Relaxed crystal structures

ErTa7O19 (P-6c2), relaxed in r2SCAN:
{"group": "P-6c2", "cell": {"a": 6.204, "c": 19.872}, "sites": [["Er", "2a", 0, 0, 0], ["Ta", "2c", "1/3", "2/3", 0], ["Ta", "12l", 0.0269, 0.3331, 0.1556], ["O", "4g", 0, 0, 0.1308], ["O", "4h", "1/3", "2/3", 0.1658], ["O", "6k", 0.0454, 0.29, 0.25], ["O", "12l", 0.096, 0.3756, 0.0555], ["O", "12l", 0.4204, 0.0868, 0.6532]]}
